Relaxed crystal structures

Ni7Ti9O24 (R3), relaxed in r2SCAN:
{"group": "R3", "cell": {"a": 10.066, "c": 13.756}, "sites": [["Ti", "3a", 0, 0, 0.344], ["Ni", "9b", 0.4995, -0.0009, 0.3441], ["Ni", "3a", 0, 0, 0.644], ["Ni", "9b", 0.498, -0.0034, 0.6447], ["Ti", "3a", 0, 0, 0.1369], ["Ti", "9b", 0.5053, 0.0046, 0.1406], ["Ti", "3a", 0, 0, 0.848], ["Ti", "9b", 0.4997, 0.0004, 0.8502], ["O", "9b", 0.8427, 0.9913, 0.2447], ["O", "9b", 0.3427, 0.9931, 0.2407], ["O", "9b", 0.8431, 0.4931, 0.241], ["O", "9b", 0.3418, 0.4929, 0.2412], ["O", "9b", 0.1575, 0.007, 0.747], ["O", "9b", 0.6557, 0.0056, 0.748], ["O", "9b", 0.1566, 0.506, 0.7475], ["O", "9b", 0.6596, 0.5029, 0.7456]]}

Ni7Ti9O24 (P1), relaxed in r2SCAN+U:
{"group": "P1", "cell": {"a": 7.425, "b": 7.447, "c": 7.452, "alpha": 85.31, "beta": 85.63, "gamma": 85.72}, "sites": [["Ni", "1a", 0, 0, 0], ["Ni", "1a", 0.0004, 0.4999, 0.4938], ["Ni", "1a", 0.2035, 0.6968, 0.1939], ["Ni", "1a", 0.4994, 0.4966, 0.9963], ["Ni", "1a", 0.5065, 0.9952, 0.4944], ["Ni", "1a", 0.701, 0.698, 0.6983], ["Ni", "1a", 0.7039, 0.2011, 0.197], ["Ti", "1a", 0.0013, 0.4995, 0.9889], ["Ti", "1a", 0.2016, 0.1997, 0.6977], ["Ti", "1a", 0.2055, 0.2047, 0.2049], ["Ti", "1a", 0.2068, 0.7083, 0.6949], ["Ti", "1a", 0.4962, 0.9912, 0.9963], ["Ti", "1a", 0.5011, 0.4944, 0.4887], ["Ti", "1a", 0.7084, 0.2046, 0.7036], ["Ti", "1a", 0.7091, 0.7014, 0.1992], ["Ti", "1a", 0.9964, 0.9841, 0.4917], ["O", "1a", 0.0951, 0.7552, 0.4435], ["O", "1a", 0.0978, 0.26, 0.9524], ["O", "1a", 0.1039, 0.9542, 0.7438], ["O", "1a", 0.1063, 0.4354, 0.2455], ["O", "1a", 0.2457, 0.5983, 0.9428], ["O", "1a", 0.2486, 0.0998, 0.439], ["O", "1a", 0.2622, 0.9529, 0.0931], ["O", "1a", 0.266, 0.4414, 0.5939], ["O", "1a", 0.4407, 0.243, 0.103], ["O", "1a", 0.4466, 0.7429, 0.5967], ["O", "1a", 0.4563, 0.0946, 0.7586], ["O", "1a", 0.4568, 0.5916, 0.2577], ["O", "1a", 0.596, 0.7595, 0.9514], ["O", "1a", 0.5987, 0.2589, 0.4514], ["O", "1a", 0.6071, 0.4365, 0.7433], ["O", "1a", 0.6081, 0.9366, 0.2409], ["O", "1a", 0.7479, 0.1047, 0.9367], ["O", "1a", 0.7481, 0.6021, 0.4347], ["O", "1a", 0.7624, 0.9516, 0.5944], ["O", "1a", 0.7641, 0.455, 0.0923], ["O", "1a", 0.9412, 0.2484, 0.6015], ["O", "1a", 0.941, 0.7453, 0.0992], ["O", "1a", 0.9562, 0.5955, 0.7558], ["O", "1a", 0.9568, 0.0945, 0.2585]]}

Ni7Ti9O24 (R3), relaxed in r2SCAN:
{"group": "R3", "cell": {"a": 5.032, "c": 55.027}, "sites": [["Ti", "3a", 0, 0, 0.0355], ["Ti", "3a", 0, 0, 0.0873], ["Ni", "3a", 0, 0, 0.1628], ["Ti", "3a", 0, 0, 0.214], ["Ti", "3a", 0, 0, 0.2855], ["Ni", "3a", 0, 0, 0.3367], ["Ni", "3a", 0, 0, 0.412], ["Ti", "3a", 0, 0, 0.4638], ["Ti", "3a", 0, 0, 0.5358], ["Ni", "3a", 0, 0, 0.5871], ["Ni", "3a", 0, 0, 0.6618], ["Ti", "3a", 0, 0, 0.7125], ["Ti", "3a", 0, 0, 0.7875], ["Ni", "3a", 0, 0, 0.8378], ["Ni", "3a", 0, 0, 0.9124], ["Ti", "3a", 0, 0, 0.9637], ["O", "9b", 0.3138, 0.0181, 0.0621], ["O", "9b", 0.3149, 0.0146, 0.3114], ["O", "9b", 0.3146, 0.0142, 0.5617], ["O", "9b", 0.3148, 0.0126, 0.8115], ["O", "9b", 0.6853, 0.9856, 0.1881], ["O", "9b", 0.6873, 1.0008, 0.4375], ["O", "9b", 0.6862, 0.9886, 0.688], ["O", "9b", 0.6854, 0.9858, 0.9379]]}
